Relaxed point defects in La3GaSe2 (Fddd)

Each is one defect in a periodic cell, named by the atoms that it adds and removes. Nearby atoms may have rearranged, and its site needn't be the most stable one. Unless it was free, the lattice is the bulk crystal's, which may come from another functional.

One Ga vacancy (Ga11La36Se24), relaxed in r2SCAN+rVV10:
71
Lattice="-12.3337 0 0 18.5006 0 12.9968 -55.5017 13.1627 -25.9936" pbc="T T T"
La -60.117 12.104 -22.772
Se -57.057 12.076 -22.758
La -53.95 12.032 -22.742
Se -50.851 12.077 -22.709
Ga -44.749 12.096 -18.454
La -53.979 12.048 -18.419
Se -50.858 12.084 -18.413
La -47.749 12.068 -18.411
La -38.546 9.849 -16.251
Se -47.794 9.897 -16.286
La -44.708 9.907 -16.242
Se -41.633 9.875 -16.223
La -41.608 7.666 -14.073
Ga -38.543 7.678 -14.081
La -35.477 7.691 -14.073
Se -32.376 7.678 -14.106
La -47.774 12.061 -14.064
Ga -44.704 12.07 -14.071
La -41.647 12.075 -14.07
Se -38.544 12.067 -14.101
Se -41.625 9.89 -11.867
La -38.519 9.858 -11.93
Ga -35.458 9.879 -11.921
La -32.395 9.879 -11.928
Se -32.376 7.678 -9.773
La -29.294 7.647 -9.745
La -35.458 7.709 -9.745
Se -26.209 7.678 -9.729
Ga -29.292 5.487 -7.564
La -26.233 5.476 -7.571
Se -23.126 5.458 -7.602
La -20.022 5.495 -7.571
Ga -35.46 9.87 -7.564
La -32.396 9.862 -7.571
Se -29.293 9.898 -7.602
La -26.186 9.881 -7.571
Ga -13.836 3.261 -5.458
La -23.17 3.288 -5.414
Se -20.061 3.273 -5.417
La -16.94 3.309 -5.423
La -29.314 7.669 -5.418
Se -26.209 7.678 -5.389
La -23.104 7.687 -5.418
Ga -20.042 7.678 -5.427
Se -23.125 5.46 -3.29
La -20.04 5.508 -3.254
La -13.877 5.449 -3.245
Se -16.952 5.482 -3.226
La -16.938 3.281 -1.073
Ga -13.881 3.286 -1.075
La -10.812 3.296 -1.067
Se -7.708 3.289 -1.104
Se -10.792 1.097 1.112
La -7.691 1.084 1.074
Ga -4.625 1.097 1.129
La -1.559 1.109 1.074
Se -16.96 5.467 1.13
La -13.856 5.477 1.069
Ga -10.793 5.478 1.076
La -7.732 5.498 1.067
Se -7.695 3.28 3.236
La -4.635 3.253 3.222
La -10.802 3.324 3.251
Se -1.567 3.28 3.285
La -1.529 1.065 5.439
Se 1.542 1.097 5.396
La 4.612 1.129 5.439
Se 1.542 1.097 9.73
La 4.623 1.13 9.745
Se 7.709 1.097 9.741
La 10.794 1.064 9.745
